Relaxed crystal structures

Er7Au2Te2 (Imm2), relaxed in PBE:
{"group": "Imm2", "cell": {"a": 4.032, "b": 15.444, "c": 9.66}, "sites": [["Er", "2a", 0, 0, 0], ["Er", "4d", 0, 0.1289, 0.4142], ["Er", "4d", 0, 0.3168, 0.6225], ["Er", "4d", 0, 0.3595, 0.2618], ["Au", "4d", 0, 0.236, 0.9253], ["Te", "2a", 0, 0, 0.6604], ["Te", "2b", 0, 0.5, 0.763]]}

Y7Au2Te2 (Imm2), relaxed in PBE:
{"group": "Imm2", "cell": {"a": 4.06, "b": 15.669, "c": 9.777}, "sites": [["Y", "2a", 0, 0, 0], ["Y", "4d", 0, 0.1262, 0.4128], ["Y", "4d", 0, 0.3164, 0.6206], ["Y", "4d", 0, 0.3602, 0.2594], ["Au", "4d", 0, 0.2372, 0.9223], ["Te", "2a", 0, 0, 0.6609], ["Te", "2b", 0, 0.5, 0.7595]]}

Li2Y4As2Te3 (Imm2), relaxed in PBE:
{"group": "Imm2", "cell": {"a": 4.224, "b": 22.034, "c": 6.03}, "sites": [["Li", "2a", 0, 0, 0.935], ["Te", "2a", 0, 0, 0.491], ["Li", "2b", 0, 0.5, 0.7309], ["Y", "4d", 0, 0.3807, 0.0103], ["Te", "4d", 0, 0.399, 0.5053], ["Y", "4d", 0, 0.2081, 0.0092], ["As", "4d", 0, 0.2034, 0.5091]]}

Li2Ca4Te5 (Imm2), relaxed in PBE:
{"group": "Imm2", "cell": {"a": 4.468, "b": 22.817, "c": 6.46}, "sites": [["Li", "2a", 0, 0, 0.915], ["Te", "2a", 0, 0, 0.4837], ["Li", "2b", 0, 0.5, 0.7201], ["Ca", "4d", 0, 0.3943, 0.0234], ["Te", "4d", 0, 0.4014, 0.5083], ["Ca", "4d", 0, 0.1968, 0.016], ["Te", "4d", 0, 0.2026, 0.515]]}

Li2Ca2La2Te5 (Imm2), relaxed in PBE:
{"group": "Imm2", "cell": {"a": 4.443, "b": 23.265, "c": 6.463}, "sites": [["Li", "2a", 0, 0, 0.915], ["Te", "2a", 0, 0, 0.487], ["Li", "2b", 0, 0.5, 0.7266], ["Ca", "4d", 0, 0.3962, 0.0256], ["Te", "4d", 0, 0.4032, 0.5125], ["La", "4d", 0, 0.2011, 0.015], ["Te", "4d", 0, 0.1971, 0.5152]]}

CaLaTe2 (Pmmn), relaxed in PBE:
{"group": "Pmmn", "origin": 1, "cell": {"a": 4.515, "b": 6.425, "c": 9.178}, "sites": [["Ca", "2a", 0, 0, 0.121], ["La", "2a", 0, 0, 0.6174], ["Te", "2b", 0, 0.5, 0.1226], ["Te", "2b", 0, 0.5, 0.6379]]}

Y4Pt3As4 (Imm2), relaxed in PBE:
{"group": "Imm2", "cell": {"a": 4.286, "b": 15.103, "c": 7.354}, "sites": [["As", "2a", 0, 0, 0.328], ["Pt", "2a", 0, 0, 0.679], ["As", "2b", 0, 0.5, 0.3649], ["Y", "4d", 0, 0.1249, 0.0086], ["Y", "4d", 0, 0.38, 1.0072], ["Pt", "4d", 0, 0.2488, 0.3414], ["As", "4d", 0, 0.2521, 0.6762]]}

La4Pd3As4 (Imm2), relaxed in PBE:
{"group": "Imm2", "cell": {"a": 4.418, "b": 15.788, "c": 7.622}, "sites": [["As", "2a", 0, 0, 0.33], ["Pd", "2a", 0, 0, 0.6714], ["As", "2b", 0, 0.5, 0.3434], ["La", "4d", 0, 0.1243, 0.0031], ["La", "4d", 0, 0.3776, -0.0012], ["Pd", "4d", 0, 0.251, 0.3345], ["As", "4d", 0, 0.253, 0.6681]]}

La4Rh3Te4 (Imm2), relaxed in PBE:
{"group": "Imm2", "cell": {"a": 4.624, "b": 16.574, "c": 7.693}, "sites": [["Te", "2a", 0, 0, 0.333], ["Rh", "2a", 0, 0, 0.6875], ["Te", "2b", 0, 0.5, 0.3605], ["La", "4d", 0, 0.1288, -0.0112], ["La", "4d", 0, 0.3753, 0.0197], ["Rh", "4d", 0, 0.2494, 0.3214], ["Te", "4d", 0, 0.2576, 0.6632]]}

La4Rh3As2Te2 (Imm2), relaxed in PBE:
{"group": "Imm2", "cell": {"a": 4.423, "b": 16.529, "c": 7.545}, "sites": [["Te", "2a", 0, 0, 0.33], ["Rh", "2a", 0, 0, 0.682], ["Te", "2b", 0, 0.5, 0.3698], ["La", "4d", 0, 0.1366, 0.0008], ["La", "4d", 0, 0.3689, 0.0209], ["Rh", "4d", 0, 0.2478, 0.3403], ["As", "4d", 0, 0.2551, 0.6768]]}

La4Pt3As2Te2 (Imm2), relaxed in PBE:
{"group": "Imm2", "cell": {"a": 4.407, "b": 16.785, "c": 7.639}, "sites": [["Te", "2a", 0, 0, 0.33], ["Pt", "2a", 0, 0, 0.6826], ["Te", "2b", 0, 0.5, 0.3882], ["La", "4d", 0, 0.1357, 0.0151], ["La", "4d", 0, 0.3728, 0.0311], ["Pt", "4d", 0, 0.2474, 0.3551], ["As", "4d", 0, 0.2536, 0.6889]]}

La4Pt3Si2Te2 (Imm2), relaxed in PBE:
{"group": "Imm2", "cell": {"a": 4.402, "b": 16.816, "c": 7.573}, "sites": [["Te", "2a", 0, 0, 0.33], ["Pt", "2a", 0, 0, 0.6839], ["Te", "2b", 0, 0.5, 0.3818], ["La", "4d", 0, 0.1397, 0.0132], ["La", "4d", 0, 0.3685, 0.0197], ["Pt", "4d", 0, 0.249, 0.3488], ["Si", "4d", 0, 0.2501, 0.6827]]}

La4Pt3Ge2Te2 (Imm2), relaxed in PBE:
{"group": "Imm2", "cell": {"a": 4.472, "b": 16.631, "c": 7.697}, "sites": [["Te", "2a", 0, 0, 0.33], ["Pt", "2a", 0, 0, 0.6812], ["Te", "2b", 0, 0.5, 0.3712], ["La", "4d", 0, 0.1394, 0.0085], ["La", "4d", 0, 0.368, 0.0163], ["Pt", "4d", 0, 0.2492, 0.3449], ["Ge", "4d", 0, 0.2513, 0.6789]]}

La2RhAsTe (P63/mmc), relaxed in PBE:
{"group": "P6_3/mmc", "cell": {"a": 4.425, "c": 16.018}, "sites": [["Te", "2a", 0, 0, 0], ["La", "4f", "1/3", "2/3", 0.1357], ["Rh", "2b", 0, 0, 0.25], ["As", "2d", "1/3", "2/3", 0.75]]}
